Relaxed surfaces of VPO5 (P4/n)

Miller indices refer to the conventional cell with roughly a = 6.0 Å, c = 4.3 Å. A slab's termination, or an adsorbate's site, needn't be the most stable one. Unless it was free, the lattice is the bulk crystal's, which may come from another functional.

A (001) slab (20 O, 4 P and 4 V atoms), relaxed in RPBE:
28
Lattice="5.9791 0 0 0 5.9791 0 0 0 24.7089" pbc="T T F"
O 4.484 4.484 6.156
V 4.484 4.484 7.728
O 4.877 0.311 8.183
O 4.091 2.678 8.183
O 0.311 4.091 8.183
O 2.678 4.877 8.183
P 4.484 1.495 9.103
P 1.495 4.484 9.103
O 3.299 1.103 10.023
O 5.669 1.886 10.023
O 1.886 3.299 10.023
O 1.103 5.669 10.023
V 1.495 1.495 10.478
O 1.495 1.495 12.053
O 4.484 4.484 12.656
V 4.484 4.484 14.231
O 4.876 0.31 14.686
O 4.093 2.68 14.686
O 0.31 4.093 14.686
O 2.68 4.876 14.686
P 4.484 1.495 15.606
P 1.495 4.484 15.606
O 3.301 1.102 16.526
O 5.668 1.888 16.526
O 1.888 3.301 16.526
O 1.102 5.668 16.526
V 1.495 1.495 16.981
O 1.495 1.495 18.553

A (001) slab with H added as an adsorbate (1 H, 20 O, 4 P and 4 V atoms, net moment 1 μB), relaxed in RPBE with the first 20 atoms held:
29
Lattice="5.9791 0 0 0 5.9791 0 0 0 24.7089" pbc="T T F"
O 4.484 4.484 4.906
V 4.484 4.484 6.478
O 4.877 0.311 6.933
O 4.091 2.678 6.933
O 0.311 4.091 6.933
O 2.678 4.877 6.933
P 4.484 1.495 7.853
P 1.495 4.484 7.853
O 3.299 1.103 8.773
O 5.669 1.886 8.773
O 1.886 3.299 8.773
O 1.103 5.669 8.773
V 1.495 1.495 9.228
O 1.495 1.495 10.803
O 4.484 4.484 11.406
V 4.484 4.484 12.981
O 4.876 0.31 13.436
O 4.093 2.68 13.436
O 0.31 4.093 13.436
O 2.68 4.876 13.436
P 4.483 1.494 14.355
P 1.494 4.487 14.356
O 3.309 1.092 15.295
O 5.681 1.903 15.27
O 1.907 3.301 15.272
O 1.088 5.673 15.271
V 1.495 1.501 15.761
O 1.472 1.511 17.529
H 0.679 1.884 17.955

A (001) slab (20 O, 4 P and 4 V atoms), relaxed in r2SCAN+rVV10:
28
Lattice="6.0057 0 0 0 6.0057 0 0 0 24.4636" pbc="T T F"
O 4.504 4.504 7.249
V 4.504 4.504 8.798
O 4.847 0.309 9.178
O 4.161 2.694 9.178
O 0.309 4.161 9.178
O 2.694 4.847 9.178
P 4.504 1.501 10.065
P 1.501 4.504 10.065
O 3.295 1.176 10.954
O 5.714 1.827 10.954
O 1.827 3.295 10.954
O 1.176 5.714 10.954
V 1.501 1.501 11.374
O 4.504 4.504 11.519
O 1.501 1.501 12.945
V 4.504 4.504 13.09
O 4.83 0.292 13.51
O 4.179 2.711 13.51
O 0.292 4.179 13.51
O 2.711 4.83 13.51
P 4.504 1.501 14.399
P 1.501 4.504 14.399
O 3.311 1.158 15.286
O 5.697 1.845 15.286
O 1.845 3.311 15.286
O 1.158 5.697 15.286
V 1.501 1.501 15.666
O 1.501 1.501 17.215

A (001) slab with H added as an adsorbate (1 H, 20 O, 4 P and 4 V atoms, net moment 1 μB), relaxed in r2SCAN+rVV10 with the first 14 atoms held:
29
Lattice="6.0057 0 0 0 6.0057 0 0 0 24.4636" pbc="T T F"
O 4.504 4.504 5.999
V 4.504 4.504 7.548
O 4.847 0.309 7.928
O 4.161 2.694 7.928
O 0.309 4.161 7.928
O 2.694 4.847 7.928
P 4.504 1.501 8.815
P 1.501 4.504 8.815
O 3.295 1.176 9.704
O 5.714 1.827 9.704
O 1.827 3.295 9.704
O 1.176 5.714 9.704
V 1.501 1.501 10.124
O 4.504 4.504 10.269
O 1.499 1.504 11.7
V 4.499 4.506 11.838
O 4.828 0.302 12.244
O 2.699 4.844 12.239
O 4.16 2.712 12.252
O 0.288 4.181 12.26
P 4.494 1.503 13.141
P 1.502 4.516 13.142
O 3.311 1.127 14.032
O 5.686 1.872 14.02
O 1.878 3.327 14.027
O 1.148 5.7 14.035
V 1.499 1.52 14.4
O 1.462 1.57 16.136
H 0.972 2.304 16.532

A (001) slab with H added as an adsorbate (1 H, 20 O, 4 P and 4 V atoms, net moment 1 μB), relaxed in r2SCAN+rVV10 with the first 14 atoms held:
29
Lattice="6.0057 0 0 0 6.0057 0 0 0 24.4636" pbc="T T F"
O 4.504 4.504 5.999
V 4.504 4.504 7.548
O 4.847 0.309 7.928
O 4.161 2.694 7.928
O 0.309 4.161 7.928
O 2.694 4.847 7.928
P 4.504 1.501 8.815
P 1.501 4.504 8.815
O 3.295 1.176 9.704
O 5.714 1.827 9.704
O 1.827 3.295 9.704
O 1.176 5.714 9.704
V 1.501 1.501 10.124
O 4.504 4.504 10.269
O 1.497 1.5 11.699
V 4.496 4.476 11.837
O 4.848 0.253 12.345
O 4.136 2.676 12.28
O 0.308 4.049 12.313
O 2.674 4.852 12.291
P 1.455 4.579 13.117
P 4.485 1.486 13.181
O 3.276 1.152 14.061
O 5.67 1.88 14.071
O 1.053 5.66 14.093
O 1.889 3.421 14.201
V 1.454 1.437 14.503
H 2.029 3.829 15.067
O 1.479 1.495 16.065

A (001) slab (20 O, 4 P and 4 V atoms), relaxed in HSE06+D4 with the first 14 atoms held:
28
Lattice="6.0057 0 0 0 6.0057 0 0 0 24.4636" pbc="T T F"
O 4.504 4.504 5.999
V 4.504 4.504 7.548
O 4.847 0.309 7.928
O 4.161 2.694 7.928
O 0.309 4.161 7.928
O 2.694 4.847 7.928
P 4.504 1.501 8.815
P 1.501 4.504 8.815
O 3.295 1.176 9.704
O 5.714 1.827 9.704
O 1.827 3.295 9.704
O 1.176 5.714 9.704
V 1.501 1.501 10.124
O 4.504 4.504 10.269
O 1.501 1.501 11.668
V 4.504 4.504 11.821
O 4.787 0.285 12.253
O 4.221 2.718 12.253
O 0.285 4.221 12.253
O 2.718 4.787 12.253
P 4.504 1.501 13.139
P 1.501 4.504 13.139
O 3.306 1.204 14.027
O 5.703 1.799 14.027
O 1.799 3.306 14.027
O 1.204 5.703 14.027
V 1.501 1.501 14.415
O 1.501 1.501 15.945

A (001) slab with H added as an adsorbate (1 H, 20 O, 4 P and 4 V atoms, net moment 1 μB), relaxed in HSE06+D4 with the first 14 atoms held:
29
Lattice="6.0057 0 0 0 6.0057 0 0 0 24.4636" pbc="T T F"
O 4.504 4.504 5.999
V 4.504 4.504 7.548
O 4.847 0.309 7.928
O 4.161 2.694 7.928
O 0.309 4.161 7.928
O 2.694 4.847 7.928
P 4.504 1.501 8.815
P 1.501 4.504 8.815
O 3.295 1.176 9.704
O 5.714 1.827 9.704
O 1.827 3.295 9.704
O 1.176 5.714 9.704
V 1.501 1.501 10.124
O 4.504 4.504 10.269
O 1.501 1.506 11.666
V 4.498 4.48 11.819
O 4.186 2.702 12.206
O 4.804 0.244 12.266
O 0.305 4.105 12.26
O 2.687 4.804 12.256
P 4.486 1.493 13.145
P 1.456 4.597 13.102
O 3.278 1.161 13.975
O 5.668 1.895 13.987
O 1.05 5.687 14.03
O 1.874 3.456 14.184
V 1.457 1.473 14.55
H 1.921 3.874 15.054
O 1.485 1.533 16.102

A (001) slab with CO added as an adsorbate (1 C, 21 O, 4 P and 4 V atoms), relaxed in r2SCAN+rVV10 with the first 14 atoms held:
30
Lattice="6.0057 0 0 0 6.0057 0 0 0 24.4636" pbc="T T F"
O 4.504 4.504 5.999
V 4.504 4.504 7.548
O 4.847 0.309 7.928
O 4.161 2.694 7.928
O 0.309 4.161 7.928
O 2.694 4.847 7.928
P 4.504 1.501 8.815
P 1.501 4.504 8.815
O 3.295 1.176 9.704
O 5.714 1.827 9.704
O 1.827 3.295 9.704
O 1.176 5.714 9.704
V 1.501 1.501 10.124
O 4.504 4.504 10.269
O 1.501 1.501 11.697
V 4.502 4.502 11.841
O 4.832 0.299 12.21
O 4.173 2.698 12.208
O 0.299 4.173 12.209
O 2.698 4.832 12.208
P 4.502 1.499 13.101
P 1.499 4.503 13.101
O 3.311 1.165 14
O 5.691 1.833 14.001
O 1.832 3.313 14
O 1.164 5.693 14.001
V 1.498 1.5 14.369
C 4.492 4.494 14.763
O 1.498 1.501 15.92
O 4.48 4.487 15.886

A (001) slab with CO added as an adsorbate (1 C, 21 O, 4 P and 4 V atoms), relaxed in r2SCAN+rVV10 with the first 14 atoms held:
30
Lattice="6.0057 0 0 0 6.0057 0 0 0 24.4636" pbc="T T F"
O 4.504 4.504 5.999
V 4.504 4.504 7.548
O 4.847 0.309 7.928
O 4.161 2.694 7.928
O 0.309 4.161 7.928
O 2.694 4.847 7.928
P 4.504 1.501 8.815
P 1.501 4.504 8.815
O 3.295 1.176 9.704
O 5.714 1.827 9.704
O 1.827 3.295 9.704
O 1.176 5.714 9.704
V 1.501 1.501 10.124
O 4.504 4.504 10.269
V 4.505 4.506 11.825
O 1.507 1.497 11.875
O 4.86 0.298 12.226
O 4.149 2.707 12.218
O 0.297 4.151 12.218
O 2.706 4.858 12.226
P 4.506 1.506 13.094
P 1.499 4.504 13.094
V 1.51 1.488 13.627
O 3.317 1.151 13.993
O 5.693 1.869 13.99
O 1.851 3.319 13.998
O 1.138 5.695 13.99
O 1.444 1.59 16.091
C 0.837 2.512 16.475
O 0.241 3.414 16.877

A (001) slab with CO added as an adsorbate (1 C, 21 O, 4 P and 4 V atoms), relaxed in HSE06+D4 with the first 14 atoms held:
30
Lattice="6.0057 0 0 0 6.0057 0 0 0 24.4636" pbc="T T F"
O 4.504 4.504 5.999
V 4.504 4.504 7.548
O 4.847 0.309 7.928
O 4.161 2.694 7.928
O 0.309 4.161 7.928
O 2.694 4.847 7.928
P 4.504 1.501 8.815
P 1.501 4.504 8.815
O 3.295 1.176 9.704
O 5.714 1.827 9.704
O 1.827 3.295 9.704
O 1.176 5.714 9.704
V 1.501 1.501 10.124
O 4.504 4.504 10.269
O 1.501 1.502 11.669
V 4.504 4.504 11.822
O 4.786 0.292 12.219
O 4.223 2.711 12.219
O 0.292 4.222 12.218
O 2.711 4.786 12.219
P 4.504 1.501 13.107
P 1.501 4.504 13.107
O 3.306 1.214 14.004
O 5.7 1.788 14.005
O 1.787 3.308 14.005
O 1.214 5.701 14.004
V 1.501 1.501 14.383
C 4.506 4.5 14.923
O 1.501 1.5 15.915
O 4.503 4.501 16.042
